Relaxed structures from a DFT study of S substituting for Ru at the coincidence interface of RuAl(110) with N-terminated TiN(111)

They can include metastable forms and reference structures, such as a clean host or a free molecule. Learned potentials proposed many of the starting structures, and made any amorphous part.

A periodic cell (Al78N84Ru77STi63), relaxed in r2SCAN with the first 68 atoms held:
303
Lattice="-2.9827 8.4365 0 -17.8964 -4.2182 0 0.0428 -0.6317 20.9972" pbc="T T T"
Ti -6.276 -0.769 17.341
Ti -1.321 0.802 17.264
Ti -15.205 1.019 17.34
Ti -4.257 1.421 17.283
Ti -18.213 1.636 17.342
Ti -11.225 5.445 17.327
Ti -3.301 6.458 17.33
Ti -16.229 -4.036 17.393
Ti -11.24 -2.417 17.398
Ti -17.233 -1.185 17.447
Ti -9.238 -0.168 17.371
Ti -12.188 0.432 17.402
Ti -7.21 2.055 17.411
Ti -16.2 3.789 17.416
Ti -5.223 4.242 17.444
Ti -8.235 4.855 17.353
Ti -6.272 7.06 17.384
Ti -14.247 -1.791 17.511
Ti -10.185 2.658 17.452
Ti -13.209 3.204 17.458
Ti -2.273 3.633 17.485
N -17.883 -4.485 18.329
N -19.894 1.172 18.316
N -3.921 3.05 18.325
N -17.866 3.3 18.32
N -6.909 3.782 18.322
N -18.877 -1.853 18.401
N -2.942 0.342 18.428
N -14.887 2.618 18.404
N -9.933 4.431 18.433
N -4.916 5.973 18.383
N -15.898 -2.361 18.492
N -10.828 -0.698 18.526
N -16.986 0.495 18.493
N -5.899 0.877 18.505
N -8.864 1.602 18.53
N -11.845 2.06 18.506
N -12.892 4.904 18.521
N -12.853 -2.908 18.565
N -7.933 -1.406 18.616
N -13.88 -0.031 18.613
N -7.905 6.545 18.618
Ru -12.301 -0.96 19.931
Ru -15.267 -0.964 19.99
Ru -9.402 -0.799 20.03
Ru -6.415 -0.804 19.986
Al -1.974 1.276 20.005
Ru -18.279 -0.886 20.083
Ru -3.489 -0.833 20.1
Al -13.861 1.266 20.127
Ru -9.4 3.31 20.069
Ru -12.399 3.364 20.076
Al -10.833 5.459 20.068
Al -16.813 -3.007 20.161
Al -10.811 -3.02 20.215
Al -19.839 1.221 20.199
Al -16.813 1.253 20.227
Al -10.934 1.277 20.153
Al -7.927 1.266 20.227
Al -4.974 1.277 20.187
Ru -18.278 3.332 20.22
Ru -3.528 3.348 20.229
Ru -15.349 3.351 20.187
Ru -6.46 3.392 20.171
Al -7.901 5.463 20.235
Al -4.966 5.511 20.235
Ru -3.383 7.598 20.181
Al -13.825 -3.034 20.267
Ru -12.412 1.825 1.149
Ru -18.412 -2.359 1.166
Ru -15.412 -2.364 1.218
Ru -12.381 -2.343 1.226
Al -16.875 -0.258 1.243
Al -13.909 -0.266 1.244
Ru -15.365 1.829 1.173
Ru -9.438 1.827 1.195
Ru -18.373 1.863 1.201
Ru -6.457 1.86 1.216
Ru -3.456 1.892 1.178
Al -13.864 3.965 1.244
Al -10.915 3.96 1.2
Ru -12.383 6.104 1.183
Ru -9.46 6.092 1.153
Ru -6.479 6.092 1.244
Ru -3.482 6.08 1.207
Al -10.927 -0.253 1.257
Al -7.908 -0.247 1.273
Al -4.965 -0.233 1.269
Al -2.029 -0.241 1.257
Al -19.902 3.969 1.307
Al -16.863 3.969 1.319
Al -7.974 3.969 1.272
Al -4.99 3.983 1.345
Al -1.936 3.982 1.264
Al -16.916 -2.362 3.334
Al -13.895 -2.369 3.349
Al -10.897 -2.375 3.342
Ru -18.383 -0.25 3.347
Ru -15.405 -0.261 3.333
Ru -12.403 -0.269 3.334
Ru -9.415 -0.266 3.349
Ru -6.443 -0.25 3.349
Al -13.91 1.844 3.298
Al -10.897 1.843 3.273
Al -19.888 1.87 3.32
Al -16.882 1.86 3.31
Al -7.931 1.853 3.333
Al -4.946 1.867 3.335
Al -1.993 1.866 3.326
Ru -12.394 3.952 3.309
Ru -9.44 3.963 3.324
Al -10.911 6.069 3.324
Al -7.966 6.075 3.327
Al -4.966 6.079 3.34
Ru -3.479 -0.241 3.354
Ru -18.384 3.977 3.367
Ru -15.375 3.961 3.35
Ru -6.465 3.964 3.375
Ru -3.461 3.969 3.368
Ru -3.495 8.198 3.354
Ru -12.351 1.842 5.327
Ru -15.396 -2.342 5.45
Al -13.884 -0.276 5.43
Al -10.905 -0.293 5.442
Ru -15.413 1.85 5.435
Ru -9.408 1.845 5.411
Ru -18.412 1.862 5.412
Ru -12.397 6.048 5.442
Ru -9.429 6.068 5.444
Ru -6.462 6.078 5.44
Ru -3.481 6.087 5.45
Ru -12.393 -2.41 5.474
Ru -18.416 -2.346 5.451
Al -16.913 -0.251 5.47
Al -7.911 -0.263 5.464
Al -4.967 -0.251 5.471
Al -2.011 -0.243 5.462
Ru -6.434 1.858 5.464
Ru -3.486 1.869 5.477
Al -13.877 3.941 5.454
Al -19.892 3.991 5.452
Al -16.88 3.962 5.474
Al -10.919 3.96 5.458
Al -7.948 3.961 5.457
Al -4.953 3.975 5.474
Al -1.993 3.976 5.483
Al -13.716 1.817 7.276
Al -10.884 1.826 7.429
Al -13.883 -2.393 7.519
Al -10.864 -2.415 7.541
Al -16.916 -2.33 7.472
Ru -9.403 -0.286 7.546
Al -7.908 1.845 7.517
Al -19.901 1.884 7.53
Al -17.054 1.869 7.475
Al -10.903 6.051 7.525
Al -7.973 6.061 7.524
Al -4.963 6.076 7.536
Ru -12.38 -0.298 7.59
Ru -6.422 -0.272 7.641
Ru -3.508 -0.283 7.615
Ru -0.538 -0.256 7.57
Ru -18.425 -0.213 7.643
Ru -15.369 -0.166 7.59
Al -4.969 1.863 7.592
Al -2.039 1.861 7.554
Ru -12.418 3.928 7.63
Ru -18.394 3.976 7.57
Ru -9.423 3.951 7.579
Ru -6.44 3.99 7.591
Ru -3.48 3.998 7.645
Ru -15.351 3.808 7.693
S -15.138 1.746 9.069
Ru -12.296 1.814 9.536
Al -19.948 4.046 9.528
Ru -12.427 -2.476 9.629
Ru -18.405 -2.338 9.601
Ru -15.505 -2.303 9.573
Al -13.829 -0.399 9.614
Al -10.853 -0.366 9.576
Al -7.941 -0.282 9.554
Al -16.933 -0.21 9.611
Al -2.059 -0.211 9.583
Ru -9.393 1.784 9.613
Al -10.856 3.891 9.625
Al -7.921 3.919 9.569
Al -4.921 3.92 9.648
Al -17.021 4.034 9.628
Ru -9.363 -2.439 9.689
Al -5.015 -0.267 9.727
Ru -3.457 1.833 9.726
Ru -6.451 1.878 9.723
Al -2.012 3.932 9.697
Ru -18.602 1.966 9.793
Ru -9.427 5.993 9.813
Ru -6.451 5.99 9.765
Al -13.843 3.867 9.921
Ru -3.551 6.165 9.857
N -7.944 -1.344 11.178
N -0.003 -0.327 11.249
N -1.998 5.237 11.209
N -7.912 6.613 11.18
N -2.951 0.298 11.279
N -4.002 3.145 11.295
N -17.785 3.314 11.277
N -6.979 3.605 11.265
N -9.946 4.336 11.301
N -5.014 5.907 11.268
N -18.867 -1.635 11.391
N -10.931 -0.746 11.44
N -16.863 0.499 11.357
N -5.912 0.774 11.364
N -12.894 4.88 11.392
N -12.878 -2.941 11.496
N -15.878 -2.325 11.485
N -13.858 -0.101 11.461
N -8.943 1.435 11.477
N -11.942 2.185 11.462
N -14.816 2.832 11.452
Ti -10.632 0.985 12.339
Ti -2.637 1.995 12.346
Ti -5.66 2.548 12.346
Ti -19.478 2.765 12.287
Ti -14.534 -3.404 12.422
Ti -17.543 -2.809 12.376
Ti -9.573 -1.835 12.422
Ti -15.538 -0.62 12.377
Ti -7.612 0.358 12.434
Ti -13.569 1.611 12.393
Ti -16.456 2.186 12.354
Ti -8.631 3.154 12.388
Ti -3.647 4.767 12.415
Ti -6.604 5.378 12.428
Ti -4.602 7.618 12.398
Ti -12.56 -1.226 12.463
Ti -4.621 -0.239 12.469
Ti -18.519 -0.047 12.485
Ti -11.578 3.794 12.527
Ti -14.527 4.44 12.541
Ti -9.569 5.979 12.46
N -1.315 0.843 13.644
N -18.194 1.661 13.637
N -5.282 4.23 13.639
N -3.287 6.454 13.614
N -6.276 7.036 13.642
N -16.219 -4.016 13.669
N -14.22 -1.789 13.739
N -17.198 -1.176 13.692
N -6.281 -0.79 13.685
N -9.249 -0.181 13.721
N -12.225 0.441 13.747
N -15.208 1.044 13.701
N -4.29 1.441 13.659
N -7.263 2.024 13.679
N -10.24 2.633 13.719
N -2.308 3.654 13.66
N -16.203 3.844 13.736
N -8.252 4.838 13.652
N -11.227 5.475 13.7
N -11.224 -2.36 13.76
N -13.205 3.248 13.769
Ti -17.862 -4.544 14.815
Ti -2.973 0.258 14.842
Ti -15.89 -2.3 14.926
Ti -18.897 -1.716 14.881
Ti -7.902 -1.32 14.911
Ti -10.871 -0.713 14.931
Ti -13.887 -0.13 14.936
Ti -16.868 0.498 14.899
Ti -5.951 0.88 14.887
Ti -19.869 1.115 14.866
Ti -8.916 1.502 14.925
Ti -14.866 2.715 14.945
Ti -3.947 3.107 14.864
Ti -17.861 3.29 14.867
Ti -6.932 3.71 14.869
Ti -9.894 4.335 14.912
Ti -4.985 5.928 14.87
Ti -7.938 6.534 14.89
Ti -12.896 -2.904 14.985
Ti -11.894 2.099 14.955
Ti -12.872 4.949 14.96
N -1.644 -0.853 16.048
N -14.537 -3.43 16.125
N -17.536 -2.85 16.061
N -4.618 -0.257 16.105
N -18.54 -0.061 16.101
N -7.592 0.373 16.146
N -2.634 1.976 16.057
N -16.544 2.165 16.108
N -5.611 2.579 16.084
N -19.53 2.794 16.053
N -8.582 3.186 16.118
N -11.556 3.769 16.144
N -3.624 4.777 16.06
N -6.594 5.396 16.081
N -9.566 6.004 16.114
N -9.568 -1.823 16.156
N -12.557 -1.245 16.191
N -15.549 -0.675 16.168
N -10.564 0.981 16.163
N -13.548 1.548 16.15
N -14.531 4.368 16.162

A periodic cell (Al78N84Ru77STi63), relaxed in r2SCAN with the first 68 atoms held:
303
Lattice="-2.9827 8.4365 0 -17.8964 -4.2182 0 0.0428 -0.6317 20.9972" pbc="T T T"
Ti -6.276 -0.769 17.341
Ti -1.321 0.802 17.264
Ti -15.205 1.019 17.34
Ti -4.257 1.421 17.283
Ti -18.213 1.636 17.342
Ti -11.225 5.445 17.327
Ti -3.301 6.458 17.33
Ti -16.229 -4.036 17.393
Ti -11.24 -2.417 17.398
Ti -17.233 -1.185 17.447
Ti -9.238 -0.168 17.371
Ti -12.188 0.432 17.402
Ti -7.21 2.055 17.411
Ti -16.2 3.789 17.416
Ti -5.223 4.242 17.444
Ti -8.235 4.855 17.353
Ti -6.272 7.06 17.384
Ti -14.247 -1.791 17.511
Ti -10.185 2.658 17.452
Ti -13.209 3.204 17.458
Ti -2.273 3.633 17.485
N -17.883 -4.485 18.329
N -19.894 1.172 18.316
N -3.921 3.05 18.325
N -17.866 3.3 18.32
N -6.909 3.782 18.322
N -18.877 -1.853 18.401
N -2.942 0.342 18.428
N -14.887 2.618 18.404
N -9.933 4.431 18.433
N -4.916 5.973 18.383
N -15.898 -2.361 18.492
N -10.828 -0.698 18.526
N -16.986 0.495 18.493
N -5.899 0.877 18.505
N -8.864 1.602 18.53
N -11.845 2.06 18.506
N -12.892 4.904 18.521
N -12.853 -2.908 18.565
N -7.933 -1.406 18.616
N -13.88 -0.031 18.613
N -7.905 6.545 18.618
Ru -12.301 -0.96 19.931
Ru -15.267 -0.964 19.99
Ru -9.402 -0.799 20.03
Ru -6.415 -0.804 19.986
Al -1.974 1.276 20.005
Ru -18.279 -0.886 20.083
Ru -3.489 -0.833 20.1
Al -13.861 1.266 20.127
Ru -9.4 3.31 20.069
Ru -12.399 3.364 20.076
Al -10.833 5.459 20.068
Al -16.813 -3.007 20.161
Al -10.811 -3.02 20.215
Al -19.839 1.221 20.199
Al -16.813 1.253 20.227
Al -10.934 1.277 20.153
Al -7.927 1.266 20.227
Al -4.974 1.277 20.187
Ru -18.278 3.332 20.22
Ru -3.528 3.348 20.229
Ru -15.349 3.351 20.187
Ru -6.46 3.392 20.171
Al -7.901 5.463 20.235
Al -4.966 5.511 20.235
Ru -3.383 7.598 20.181
Al -13.825 -3.034 20.267
Ru -18.417 -2.36 1.164
Ru -15.425 -2.36 1.202
Ru -12.385 -2.333 1.219
Al -16.882 -0.254 1.241
Al -13.915 -0.256 1.238
Ru -15.368 1.834 1.178
Ru -12.414 1.835 1.156
Ru -9.449 1.832 1.208
Ru -18.376 1.863 1.203
Ru -6.462 1.86 1.22
Ru -3.459 1.89 1.18
Al -13.865 3.972 1.243
Al -10.921 3.964 1.207
Ru -12.384 6.113 1.176
Ru -9.459 6.093 1.151
Ru -6.478 6.089 1.243
Ru -3.482 6.078 1.209
Al -10.931 -0.244 1.263
Al -7.913 -0.242 1.277
Al -4.967 -0.234 1.273
Al -2.03 -0.243 1.259
Al -19.909 3.966 1.303
Al -16.87 3.97 1.31
Al -7.979 3.967 1.277
Al -4.99 3.98 1.346
Al -1.937 3.981 1.264
Al -16.929 -2.36 3.317
Al -13.953 -2.355 3.275
Al -10.884 -2.357 3.31
Ru -18.386 -0.249 3.349
Ru -15.419 -0.242 3.329
Ru -12.428 -0.242 3.332
Al -19.88 1.864 3.335
Al -16.893 1.867 3.321
Al -13.906 1.862 3.323
Al -10.936 1.853 3.34
Al -4.947 1.862 3.339
Al -1.993 1.862 3.327
Ru -15.39 3.97 3.335
Ru -12.406 3.962 3.316
Ru -9.449 3.954 3.333
Al -10.914 6.073 3.309
Al -7.962 6.069 3.317
Al -4.964 6.072 3.341
Ru -9.424 -0.251 3.357
Ru -6.448 -0.249 3.355
Ru -3.479 -0.247 3.357
Al -7.943 1.856 3.355
Ru -18.398 3.97 3.358
Ru -6.465 3.957 3.376
Ru -3.459 3.965 3.368
Ru -3.496 8.191 3.356
Ru -12.491 -2.356 5.31
Ru -18.41 -2.36 5.447
Ru -15.419 -2.357 5.413
Ru -9.409 -2.363 5.432
Al -13.936 -0.221 5.444
Al -10.948 -0.241 5.43
Ru -15.418 1.871 5.442
Al -13.917 3.973 5.439
Ru -9.416 6.069 5.416
Ru -6.455 6.066 5.437
Al -7.917 -0.257 5.486
Al -4.964 -0.256 5.48
Al -2.005 -0.255 5.467
Al -16.908 -0.248 5.472
Ru -9.427 1.825 5.46
Ru -6.433 1.846 5.474
Ru -18.394 1.858 5.453
Ru -12.435 1.893 5.455
Ru -3.479 1.858 5.48
Al -7.951 3.943 5.456
Al -19.889 3.971 5.457
Al -16.897 3.958 5.458
Al -10.929 3.955 5.462
Al -4.945 3.963 5.469
Al -1.988 3.967 5.481
Ru -3.473 6.075 5.455
Al -11.125 -2.349 7.225
Al -16.915 -2.357 7.485
Al -13.906 -2.349 7.453
Al -7.909 1.817 7.528
Al -16.927 1.859 7.546
Al -13.958 1.883 7.535
Al -10.92 1.862 7.482
Al -10.789 6.049 7.484
Al -7.946 6.049 7.509
Al -4.953 6.065 7.539
Ru -9.47 -0.381 7.616
Ru -3.495 -0.289 7.618
Ru -0.519 -0.277 7.574
Ru -18.421 -0.228 7.621
Ru -15.415 -0.239 7.589
Ru -12.439 -0.221 7.569
Al -4.957 1.848 7.594
Al -19.873 1.868 7.553
Al -2.016 1.851 7.556
Ru -9.42 3.944 7.574
Ru -18.376 3.973 7.574
Ru -15.395 3.954 7.615
Ru -6.422 3.973 7.581
Ru -3.468 3.99 7.644
Ru -6.427 -0.29 7.666
Ru -12.471 4.085 7.656
S -9.841 -2.366 9.084
Ru -12.436 -2.393 9.534
Al -19.902 4.018 9.528
Ru -18.38 -2.381 9.613
Ru -15.434 -2.345 9.576
Al -16.922 -0.278 9.568
Al -7.924 -0.344 9.616
Al -13.908 -0.219 9.606
Al -10.99 -0.186 9.623
Al -2.043 -0.228 9.588
Ru -9.351 1.769 9.625
Ru -12.349 1.914 9.579
Al -10.806 3.892 9.601
Al -7.882 3.9 9.55
Al -4.902 3.908 9.644
Al -16.93 4.003 9.636
Al -4.981 -0.266 9.743
Ru -3.433 1.83 9.723
Ru -15.483 1.88 9.714
Ru -6.428 1.857 9.727
Al -1.973 3.926 9.679
Ru -18.468 1.946 9.807
Ru -9.303 5.972 9.791
Ru -6.42 5.978 9.768
Al -13.892 3.907 9.941
Ru -3.522 6.155 9.866
N -0.004 -0.31 11.227
N -1.959 5.242 11.182
N -7.874 6.631 11.212
N -7.885 -1.299 11.266
N -2.942 0.305 11.28
N -16.744 0.5 11.293
N -3.99 3.146 11.292
N -17.837 3.349 11.306
N -6.967 3.61 11.268
N -9.97 4.356 11.282
N -5.005 5.91 11.267
N -12.838 -2.964 11.443
N -18.848 -1.62 11.387
N -10.889 -0.751 11.426
N -5.892 0.786 11.377
N -14.864 2.834 11.415
N -15.871 -2.308 11.472
N -13.836 -0.178 11.49
N -8.924 1.435 11.493
N -11.919 2.129 11.501
N -12.938 4.83 11.47
Ti -9.544 -1.857 12.327
Ti -13.562 1.568 12.341
Ti -2.626 2.006 12.339
Ti -19.491 2.788 12.287
Ti -14.518 -3.403 12.387
Ti -17.534 -2.794 12.383
Ti -12.53 -1.262 12.445
Ti -10.602 0.984 12.397
Ti -16.507 2.172 12.355
Ti -5.646 2.562 12.357
Ti -8.623 3.162 12.38
Ti -3.647 4.778 12.398
Ti -6.598 5.382 12.434
Ti -9.561 5.996 12.43
Ti -4.598 7.63 12.404
Ti -15.521 -0.646 12.456
Ti -4.608 -0.227 12.486
Ti -18.535 -0.027 12.457
Ti -7.583 0.372 12.459
Ti -11.605 3.808 12.477
Ti -14.545 4.4 12.6
N -1.308 0.85 13.641
N -18.191 1.665 13.631
N -2.291 3.664 13.648
N -5.27 4.236 13.641
N -8.249 4.845 13.649
N -3.282 6.46 13.607
N -16.217 -4.01 13.666
N -14.201 -1.807 13.737
N -17.192 -1.172 13.69
N -6.266 -0.789 13.696
N -9.24 -0.198 13.715
N -12.215 0.42 13.748
N -15.202 1.043 13.706
N -4.277 1.453 13.666
N -7.257 2.037 13.689
N -10.231 2.631 13.725
N -16.211 3.834 13.744
N -11.226 5.466 13.685
N -6.268 7.041 13.65
N -11.215 -2.376 13.755
N -13.207 3.215 13.771
Ti -17.861 -4.54 14.818
Ti -2.962 0.269 14.847
Ti -15.877 -2.304 14.93
Ti -18.873 -1.708 14.867
Ti -7.904 -1.322 14.91
Ti -10.857 -0.732 14.931
Ti -13.865 -0.135 14.939
Ti -16.869 0.492 14.901
Ti -5.942 0.889 14.902
Ti -19.863 1.124 14.86
Ti -8.901 1.499 14.943
Ti -3.933 3.116 14.859
Ti -17.85 3.297 14.864
Ti -6.926 3.715 14.868
Ti -9.886 4.322 14.903
Ti -4.973 5.932 14.869
Ti -7.931 6.532 14.897
Ti -12.897 -2.901 14.988
Ti -11.9 2.094 14.951
Ti -14.866 2.686 14.951
Ti -12.874 4.941 14.963
N -1.638 -0.85 16.048
N -14.538 -3.433 16.13
N -17.533 -2.848 16.061
N -4.613 -0.256 16.106
N -18.536 -0.057 16.1
N -7.586 0.372 16.149
N -2.628 1.983 16.055
N -16.546 2.163 16.111
N -5.6 2.584 16.085
N -19.531 2.796 16.052
N -8.577 3.188 16.119
N -11.553 3.766 16.141
N -3.616 4.781 16.059
N -6.589 5.399 16.084
N -9.563 5.999 16.108
N -9.563 -1.83 16.157
N -12.555 -1.25 16.194
N -15.546 -0.676 16.167
N -10.559 0.976 16.16
N -13.543 1.544 16.153
N -14.531 4.362 16.161

A periodic cell (Al78N84Ru77STi63), relaxed in r2SCAN with the first 68 atoms held:
303
Lattice="-2.9827 8.4365 0 -17.8964 -4.2182 0 0.0428 -0.6317 20.9972" pbc="T T T"
Ti -6.276 -0.769 17.341
Ti -1.321 0.802 17.264
Ti -15.205 1.019 17.34
Ti -4.257 1.421 17.283
Ti -18.213 1.636 17.342
Ti -11.225 5.445 17.327
Ti -3.301 6.458 17.33
Ti -16.229 -4.036 17.393
Ti -11.24 -2.417 17.398
Ti -17.233 -1.185 17.447
Ti -9.238 -0.168 17.371
Ti -12.188 0.432 17.402
Ti -7.21 2.055 17.411
Ti -16.2 3.789 17.416
Ti -5.223 4.242 17.444
Ti -8.235 4.855 17.353
Ti -6.272 7.06 17.384
Ti -14.247 -1.791 17.511
Ti -10.185 2.658 17.452
Ti -13.209 3.204 17.458
Ti -2.273 3.633 17.485
N -17.883 -4.485 18.329
N -19.894 1.172 18.316
N -3.921 3.05 18.325
N -17.866 3.3 18.32
N -6.909 3.782 18.322
N -18.877 -1.853 18.401
N -2.942 0.342 18.428
N -14.887 2.618 18.404
N -9.933 4.431 18.433
N -4.916 5.973 18.383
N -15.898 -2.361 18.492
N -10.828 -0.698 18.526
N -16.986 0.495 18.493
N -5.899 0.877 18.505
N -8.864 1.602 18.53
N -11.845 2.06 18.506
N -12.892 4.904 18.521
N -12.853 -2.908 18.565
N -7.933 -1.406 18.616
N -13.88 -0.031 18.613
N -7.905 6.545 18.618
Ru -12.301 -0.96 19.931
Ru -15.267 -0.964 19.99
Ru -9.402 -0.799 20.03
Ru -6.415 -0.804 19.986
Al -1.974 1.276 20.005
Ru -18.279 -0.886 20.083
Ru -3.489 -0.833 20.1
Al -13.861 1.266 20.127
Ru -9.4 3.31 20.069
Ru -12.399 3.364 20.076
Al -10.833 5.459 20.068
Al -16.813 -3.007 20.161
Al -10.811 -3.02 20.215
Al -19.839 1.221 20.199
Al -16.813 1.253 20.227
Al -10.934 1.277 20.153
Al -7.927 1.266 20.227
Al -4.974 1.277 20.187
Ru -18.278 3.332 20.22
Ru -3.528 3.348 20.229
Ru -15.349 3.351 20.187
Ru -6.46 3.392 20.171
Al -7.901 5.463 20.235
Al -4.966 5.511 20.235
Ru -3.383 7.598 20.181
Al -13.825 -3.034 20.267
Ru -18.422 -2.349 1.152
Ru -15.411 -2.349 1.21
Ru -12.381 -2.326 1.22
Al -13.908 -0.25 1.247
Al -16.875 -0.243 1.242
Ru -15.364 1.844 1.18
Ru -12.413 1.841 1.159
Ru -9.45 1.84 1.21
Ru -18.372 1.874 1.203
Ru -6.462 1.87 1.218
Ru -3.46 1.899 1.178
Al -13.865 3.979 1.249
Al -10.921 3.97 1.209
Ru -12.383 6.118 1.18
Ru -9.461 6.101 1.151
Ru -6.481 6.098 1.243
Ru -3.481 6.088 1.208
Al -10.931 -0.238 1.265
Al -7.915 -0.233 1.277
Al -4.968 -0.225 1.269
Al -2.033 -0.235 1.254
Al -19.905 3.978 1.3
Al -16.86 3.981 1.319
Al -7.98 3.977 1.275
Al -4.991 3.992 1.344
Al -1.939 3.994 1.261
Al -16.955 -2.336 3.27
Al -13.886 -2.339 3.32
Al -10.896 -2.345 3.323
Ru -18.391 -0.222 3.341
Ru -15.409 -0.222 3.334
Ru -12.412 -0.231 3.345
Al -19.879 1.888 3.334
Al -16.883 1.888 3.332
Al -13.901 1.875 3.336
Al -10.937 1.87 3.344
Al -7.938 1.872 3.344
Al -4.949 1.882 3.336
Al -1.997 1.882 3.32
Ru -12.404 3.973 3.325
Ru -9.448 3.976 3.333
Al -10.91 6.088 3.313
Al -7.968 6.089 3.325
Al -4.967 6.092 3.337
Ru -3.5 8.209 3.346
Ru -9.425 -0.236 3.36
Ru -6.446 -0.232 3.351
Ru -3.482 -0.227 3.353
Ru -18.39 3.997 3.358
Ru -15.374 3.987 3.355
Ru -6.469 3.979 3.373
Ru -3.461 3.987 3.364
Ru -15.472 -2.33 5.325
Ru -18.413 -2.325 5.431
Ru -12.382 -2.34 5.445
Ru -9.403 -2.348 5.414
Al -13.926 -0.217 5.436
Ru -9.416 1.873 5.436
Al -19.902 3.989 5.449
Ru -9.43 6.09 5.439
Ru -6.459 6.101 5.435
Ru -3.481 6.103 5.449
Al -16.916 -0.193 5.456
Al -10.917 -0.229 5.466
Al -7.912 -0.229 5.47
Al -4.966 -0.229 5.472
Al -2.006 -0.221 5.459
Ru -18.393 1.899 5.452
Ru -15.405 1.92 5.474
Ru -12.431 1.86 5.469
Ru -6.434 1.881 5.467
Ru -3.483 1.89 5.473
Al -16.879 4.003 5.455
Al -13.886 3.987 5.489
Al -10.938 3.965 5.467
Al -7.945 3.984 5.457
Al -4.954 3.995 5.468
Al -1.99 4.003 5.472
Al -14.075 -2.319 7.247
Al -16.919 -2.317 7.454
Al -10.766 -2.345 7.489
Al -19.89 1.905 7.547
Al -16.921 1.931 7.549
Al -10.896 1.851 7.471
Al -7.898 1.881 7.527
Al -2.018 1.892 7.544
Al -10.899 6.079 7.504
Al -7.963 6.094 7.519
Al -4.954 6.108 7.532
Ru -12.451 -0.319 7.637
Ru -9.396 -0.253 7.574
Ru -3.498 -0.254 7.61
Ru -18.422 -0.181 7.6
Ru -15.426 -0.187 7.575
Ru -6.416 -0.241 7.642
Ru -0.522 -0.232 7.564
Al -13.965 1.916 7.565
Al -4.961 1.89 7.59
Ru -18.382 4.004 7.569
Ru -12.422 3.97 7.644
Ru -9.41 3.987 7.578
Ru -6.431 4.022 7.589
Ru -3.478 4.025 7.635
Ru -15.409 4.137 7.733
S -12.778 -2.239 9.146
Ru -15.424 -2.299 9.528
Al -19.919 4.059 9.529
Ru -18.367 -2.321 9.591
Al -10.832 -0.288 9.586
Al -16.942 -0.23 9.565
Al -7.91 -0.216 9.578
Al -2.038 -0.179 9.571
Al -13.996 -0.063 9.623
Ru -12.293 1.841 9.592
Ru -9.365 1.83 9.632
Al -10.834 3.915 9.604
Al -7.9 3.962 9.571
Al -4.903 3.954 9.646
Al -1.986 3.966 9.649
Ru -9.251 -2.385 9.733
Al -4.997 -0.228 9.723
Ru -15.534 1.921 9.732
Ru -6.426 1.921 9.725
Ru -3.43 1.865 9.716
Al -16.995 4.002 9.705
Ru -18.507 1.974 9.785
Al -13.799 3.867 9.815
Ru -9.421 6.038 9.805
Ru -6.435 6.036 9.764
Ru -3.549 6.195 9.869
N -7.917 -1.316 11.191
N 0.005 -0.333 11.241
N -1.952 5.236 11.178
N -7.913 6.605 11.18
N -2.946 0.306 11.267
N -16.717 0.492 11.307
N -3.991 3.148 11.29
N -17.845 3.324 11.339
N -6.977 3.6 11.271
N -9.943 4.333 11.291
N -12.951 4.87 11.328
N -5.015 5.893 11.27
N -18.839 -1.644 11.396
N -10.931 -0.765 11.406
N -5.905 0.778 11.36
N -14.868 2.825 11.425
N -15.847 -2.334 11.466
N -13.816 -0.211 11.474
N -8.925 1.416 11.481
N -11.924 2.162 11.489
N -12.877 -2.993 11.582
Ti -10.614 0.968 12.349
Ti -13.57 1.562 12.322
Ti -2.621 2.001 12.337
Ti -5.649 2.546 12.345
Ti -19.49 2.767 12.301
Ti -14.523 -3.433 12.428
Ti -17.52 -2.804 12.369
Ti -9.57 -1.86 12.392
Ti -15.512 -0.672 12.445
Ti -16.497 2.15 12.397
Ti -8.628 3.151 12.383
Ti -3.644 4.768 12.393
Ti -6.597 5.368 12.425
Ti -4.594 7.622 12.387
Ti -12.535 -1.297 12.459
Ti -4.613 -0.24 12.466
Ti -18.522 -0.04 12.453
Ti -7.602 0.349 12.46
Ti -11.587 3.784 12.518
Ti -14.553 4.405 12.533
Ti -9.556 5.972 12.462
N -1.309 0.837 13.638
N -18.192 1.65 13.642
N -2.288 3.657 13.645
N -5.274 4.228 13.637
N -3.287 6.451 13.609
N -6.272 7.034 13.638
N -16.215 -4.022 13.682
N -17.189 -1.184 13.686
N -6.273 -0.797 13.685
N -9.252 -0.194 13.714
N -12.218 0.417 13.74
N -15.189 1.03 13.704
N -4.282 1.441 13.655
N -7.258 2.023 13.684
N -10.24 2.628 13.713
N -8.248 4.832 13.652
N -11.233 5.468 13.684
N -11.207 -2.38 13.757
N -14.208 -1.808 13.759
N -13.209 3.222 13.751
N -16.199 3.819 13.767
Ti -17.864 -4.547 14.818
Ti -2.969 0.26 14.841
Ti -15.883 -2.307 14.941
Ti -18.874 -1.715 14.865
Ti -7.903 -1.328 14.908
Ti -10.856 -0.722 14.934
Ti -13.869 -0.13 14.943
Ti -16.864 0.485 14.901
Ti -5.946 0.877 14.89
Ti -19.859 1.111 14.862
Ti -8.913 1.498 14.931
Ti -11.895 2.093 14.944
Ti -14.852 2.693 14.94
Ti -3.939 3.108 14.858
Ti -17.857 3.282 14.878
Ti -6.928 3.706 14.869
Ti -9.899 4.33 14.902
Ti -4.981 5.928 14.866
Ti -7.939 6.531 14.89
Ti -12.889 -2.91 14.998
Ti -12.866 4.94 14.955
N -1.643 -0.853 16.046
N -14.534 -3.436 16.133
N -17.537 -2.853 16.062
N -4.614 -0.259 16.103
N -18.536 -0.064 16.102
N -7.591 0.372 16.146
N -2.629 1.977 16.051
N -16.539 2.158 16.111
N -5.603 2.58 16.08
N -19.532 2.79 16.056
N -8.581 3.185 16.116
N -11.553 3.764 16.141
N -3.619 4.776 16.056
N -6.592 5.395 16.08
N -9.563 5.999 16.113
N -9.566 -1.832 16.155
N -12.553 -1.25 16.194
N -15.543 -0.68 16.17
N -10.561 0.977 16.162
N -13.542 1.544 16.152
N -14.523 4.359 16.162
